Relaxed point defects in K2CuBi (Cmcm)

Each is one defect in a periodic cell, named by the atoms that it adds and removes. Nearby atoms may have rearranged, and its site needn't be the most stable one. Unless it was free, the lattice is the bulk crystal's, which may come from another functional.

One Cu vacancy (Bi16Cu15K32, net moment 1 μB), relaxed in r2SCAN:
63
Lattice="10.7265 -7.9562 0 -21.453 0 0 -10.7265 15.9125 -12.7782" pbc="T T T"
Bi -10.727 10.07 -11.28
Bi -16.111 5.993 -11.174
Bi -5.342 5.993 -11.174
K -14.255 9.27 -11.209
K -7.198 9.27 -11.209
K -23.272 13.124 -11.16
K -19.634 13.124 -11.16
K -12.464 13.423 -11.221
K -8.989 13.423 -11.221
K -17.821 9.289 -11.14
K -3.632 9.289 -11.14
Bi -21.453 9.726 -11.122
Cu -10.727 7.955 -9.81
Cu -16.102 3.985 -9.558
Cu -5.352 3.985 -9.558
Cu -21.453 8.014 -9.228
K -1.795 2.646 -8.044
K 1.795 2.646 -8.044
Bi -10.727 6.058 -8.03
K -17.928 6.652 -7.973
K -14.325 6.661 -8
K -7.128 6.661 -8
K -3.525 6.652 -7.973
Bi -26.819 9.909 -7.976
Bi -16.087 9.909 -7.976
K -12.536 2.72 -7.949
K -8.917 2.72 -7.949
Bi -21.453 5.806 -7.923
Cu -21.453 7.993 -6.557
Cu -16.094 3.978 -6.389
Cu -5.359 3.978 -6.389
Cu 0 -0.037 -6.222
Bi 0 2.15 -4.855
Bi -5.366 -1.952 -4.802
Bi 5.366 -1.952 -4.802
K -17.928 1.304 -4.805
K -14.325 1.295 -4.778
K -7.128 1.295 -4.778
K -3.525 1.304 -4.805
K -12.536 5.236 -4.829
K -8.917 5.236 -4.829
Bi -10.727 1.898 -4.748
K -23.249 5.31 -4.734
K -19.658 5.31 -4.734
Cu 0 -0.058 -3.55
Cu -16.102 3.971 -3.221
Cu -5.352 3.971 -3.221
Cu -10.727 0.001 -2.968
Bi 0 -1.769 -1.657
K -12.464 -5.467 -1.557
K -8.989 -5.467 -1.557
K -1.819 -5.168 -1.618
K 1.819 -5.168 -1.618
K -17.821 -1.333 -1.638
K -14.255 -1.313 -1.569
K -7.198 -1.313 -1.569
K -3.632 -1.333 -1.638
Bi -16.111 1.963 -1.604
Bi -5.342 1.963 -1.604
Bi -10.727 -2.114 -1.498
Cu -5.363 -3.978 0
Cu 5.363 -3.978 0
Cu -10.727 0 0
